Relaxed crystal structures

HgTlBi (P3m1), relaxed in PBEsol:
{"group": "P3m1", "cell": {"a": 3.449, "c": 8.065}, "sites": [["Hg", "1a", 0, 0, 0], ["Tl", "1b", "1/3", "2/3", 0.3176], ["Bi", "1c", "2/3", "1/3", 0.6705]]}

PdPtBi4 (P4/mmm), relaxed in r2SCAN+rVV10:
{"group": "P4/mmm", "cell": {"a": 4.786, "c": 6.781}, "sites": [["Pd", "1a", 0, 0, 0], ["Pt", "1d", 0.5, 0.5, 0.5], ["Bi", "4i", 0, 0.5, 0.2511]]}

Mg2Pd3CuBi3 (P3m1), relaxed in r2SCAN+rVV10:
{"group": "P3m1", "cell": {"a": 4.5, "c": 11.004}, "sites": [["Bi", "1a", 0, 0, 0], ["Pd", "1a", 0, 0, 0.2537], ["Cu", "1a", 0, 0, 0.4981], ["Bi", "1c", "2/3", "1/3", 0.3383], ["Pd", "1c", "2/3", "1/3", 0.5816], ["Mg", "1c", "2/3", "1/3", 0.8315], ["Bi", "1b", "1/3", "2/3", 0.655], ["Pd", "1b", "1/3", "2/3", 0.9106], ["Mg", "1b", "1/3", "2/3", 0.1645]]}

Mg2Pt3CuBi3 (P3m1), relaxed in r2SCAN+rVV10:
{"group": "P3m1", "cell": {"a": 4.51, "c": 11.032}, "sites": [["Bi", "1a", 0, 0, 0], ["Pt", "1a", 0, 0, 0.2531], ["Cu", "1a", 0, 0, 0.4969], ["Bi", "1c", "2/3", "1/3", 0.3371], ["Pt", "1c", "2/3", "1/3", 0.5815], ["Mg", "1c", "2/3", "1/3", 0.8313], ["Bi", "1b", "1/3", "2/3", 0.6573], ["Pt", "1b", "1/3", "2/3", 0.9124], ["Mg", "1b", "1/3", "2/3", 0.1657]]}
